Relaxed structures: In0.6875Ga0.3125As0.1875P0.8125/In0.4375Al0.5625As on InP(001)

Each layer is strained to the substrate's lattice, and an alloy is one quasirandom cell.

A superlattice of the two layers (Al14As28Ga6In28P20), relaxed in r2SCAN:
96
Lattice="8.3226 0 0 0 8.3226 0 0 0 34.4254" pbc="T T T"
In 8.269 8.298 0.587
In 4.159 4.184 0.742
Ga 8.308 4.182 0.661
In 4.215 8.293 0.653
P 1.942 4.167 2.073
P 6.368 4.191 2.068
As 2.064 8.32 2.102
P 6.261 8.293 2.125
In 6.285 2.088 3.521
In 2.026 2.115 3.61
In 2.033 6.211 3.622
In 6.284 6.234 3.602
P 4.19 2.105 4.968
P 4.167 6.219 5.029
P 8.278 1.989 5.099
P 8.309 6.337 5.14
In 4.227 0.025 6.454
Ga 8.259 0.014 6.454
In 4.195 4.136 6.491
In 8.296 4.15 6.476
As 1.967 0.097 7.837
P 2.072 4.072 7.891
P 6.366 8.321 7.921
P 6.259 4.172 7.976
Ga 1.989 2.131 9.227
Ga 6.332 2.098 9.195
Ga 6.297 6.232 9.241
In 2.045 6.21 9.27
As 4.171 2.074 10.43
P 4.284 6.247 10.516
P 8.309 2.189 10.589
P 8.215 6.14 10.673
In 8.267 0.023 11.994
Ga 8.285 4.147 12.02
In 4.19 4.174 11.982
In 4.227 8.307 11.975
P 1.997 4.165 13.346
P 6.321 4.135 13.402
P 6.232 0.021 13.501
As 2.099 8.317 13.461
In 2.104 2.149 14.927
In 6.219 2.104 14.945
In 2.092 6.17 14.934
In 6.231 6.215 14.882
P 8.302 6.227 16.329
P 0.005 2.093 16.355
P 4.186 6.22 16.44
P 4.158 2.098 16.485
Al 4.18 4.175 17.729
Al 4.172 8.303 17.724
In 8.293 4.171 17.8
In 8.308 8.311 17.77
As 6.128 0.002 19.248
As 6.107 4.157 19.249
As 2.201 4.252 19.163
As 2.191 8.231 19.182
In 2.139 2.093 20.642
Al 6.185 2.09 20.608
Al 2.133 6.227 20.598
Al 6.188 6.231 20.592
As 8.318 6.145 21.879
As 8.206 2.175 22.001
As 4.165 6.242 22.024
As 4.286 2.077 22.154
Al 4.19 4.195 23.426
Al 8.283 4.197 23.406
Al 4.193 8.286 23.427
In 8.28 8.285 23.418
As 2.085 4.164 24.71
As 2.186 0 24.798
As 6.225 4.275 24.828
As 6.123 8.214 24.918
In 2.15 2.102 26.335
In 6.181 2.102 26.335
In 2.147 6.223 26.337
Al 6.19 6.225 26.338
As 8.221 6.246 27.677
As 0.004 2.074 27.796
As 4.281 6.232 27.908
As 4.166 2.082 28.026
Al 4.194 4.191 29.316
In 8.285 4.198 29.28
Al 4.2 8.285 29.341
In 8.283 8.281 29.301
As 2.168 4.278 30.688
As 2.16 8.202 30.73
As 6.148 4.162 30.803
As 6.162 8.318 30.862
In 2.095 2.099 32.146
Al 6.226 2.114 32.183
Al 2.094 6.216 32.173
Al 6.224 6.206 32.183
As 8.321 6.126 33.524
As 4.157 6.212 33.519
As 4.257 2.103 33.608
As 8.23 2.193 33.608
